Relaxed surfaces of TaMnPt2 (I4/mmm)

Miller indices refer to the conventional cell with roughly a = 3.9 Å, c = 8.0 Å. A slab's termination, or an adsorbate's site, needn't be the most stable one. Unless it was free, the lattice is the bulk crystal's, which may come from another functional.

A (112) slab with H added as an adsorbate (1 H, 8 Mn, 16 Pt and 8 Ta atoms, net moment 0.3 μB), relaxed in RPBE with the first 16 atoms held:
33
Lattice="5.5969 0 0 0 9.7482 0 0 0 21.7737" pbc="T T F"
Mn 0 1.808 6.026
Mn 0 6.682 6.026
Pt 1.381 4.267 6.206
Pt 4.215 4.267 6.206
Pt 1.381 9.141 6.206
Pt 4.215 9.141 6.206
Ta 2.798 1.726 6.332
Ta 2.798 6.6 6.332
Mn 2.798 0.016 8.449
Mn 2.798 4.89 8.449
Pt 1.392 2.44 8.503
Pt 4.205 2.44 8.503
Ta 0 4.871 8.453
Pt 1.392 7.314 8.503
Pt 4.205 7.314 8.503
Ta 0 9.745 8.453
Pt 1.407 0.829 10.769
Pt 4.187 0.821 10.752
Ta 2.804 3.269 10.836
Mn 5.592 3.253 10.823
Pt 1.406 5.696 10.784
Pt 4.197 5.692 10.781
Ta 2.795 8.139 10.814
Mn 5.591 8.13 10.81
Ta 5.572 1.524 12.924
Ta 0.001 6.416 12.984
Pt 4.187 3.824 13.117
Pt 1.405 3.853 13.068
Pt 1.418 8.737 13.063
Pt 4.18 8.773 13.061
Mn 2.811 6.356 13.221
Mn 2.781 1.455 13.251
H 4.255 5.455 14.131

A (112) slab with H added as an adsorbate (1 H, 8 Mn, 16 Pt and 8 Ta atoms, net moment 0.4 μB), relaxed in RPBE with the first 16 atoms held:
33
Lattice="5.5969 0 0 0 9.7482 0 0 0 21.7737" pbc="T T F"
Mn 0 1.808 6.026
Mn 0 6.682 6.026
Pt 1.381 4.267 6.206
Pt 4.215 4.267 6.206
Pt 1.381 9.141 6.206
Pt 4.215 9.141 6.206
Ta 2.798 1.726 6.332
Ta 2.798 6.6 6.332
Mn 2.798 0.016 8.449
Mn 2.798 4.89 8.449
Pt 1.392 2.44 8.503
Pt 4.205 2.44 8.503
Ta 0 4.871 8.453
Pt 1.392 7.314 8.503
Pt 4.205 7.314 8.503
Ta 0 9.745 8.453
Pt 1.415 0.836 10.765
Pt 4.198 0.846 10.776
Ta 2.788 3.284 10.79
Mn 5.594 3.254 10.82
Pt 1.399 5.722 10.766
Pt 4.184 5.69 10.782
Mn 5.594 8.142 10.811
Ta 2.799 8.158 10.817
Ta 5.596 6.468 12.941
Ta 0.008 1.564 12.958
Pt 1.408 3.918 13.031
Pt 4.193 4.006 13.077
Pt 1.415 8.798 13.061
Pt 4.175 8.778 13.058
Mn 2.799 1.499 13.177
Mn 2.779 6.383 13.26
H 4.181 2.56 14.133

A (112) slab (8 Mn, 16 Pt and 8 Ta atoms), relaxed in RPBE with the first 16 atoms held:
32
Lattice="5.5969 0 0 0 9.7482 0 0 0 21.7737" pbc="T T F"
Mn 0 1.808 6.026
Mn 0 6.682 6.026
Pt 1.381 4.267 6.206
Pt 4.215 4.267 6.206
Pt 1.381 9.141 6.206
Pt 4.215 9.141 6.206
Ta 2.798 1.726 6.332
Ta 2.798 6.6 6.332
Mn 2.798 0.016 8.449
Mn 2.798 4.89 8.449
Pt 1.392 2.44 8.503
Pt 4.205 2.44 8.503
Ta 0 4.871 8.453
Pt 1.392 7.314 8.503
Pt 4.205 7.314 8.503
Ta 0 9.745 8.453
Pt 1.407 0.832 10.772
Pt 4.19 0.83 10.77
Mn 0 3.256 10.822
Ta 2.798 3.275 10.82
Pt 1.407 5.703 10.769
Pt 4.189 5.704 10.77
Mn 5.596 8.128 10.823
Ta 2.798 8.15 10.817
Ta 5.596 1.544 12.941
Ta 0 6.419 12.939
Pt 1.416 3.88 13.069
Pt 4.179 3.88 13.068
Pt 1.416 8.753 13.066
Pt 4.18 8.753 13.067
Mn 2.798 6.342 13.245
Mn 2.797 1.462 13.252
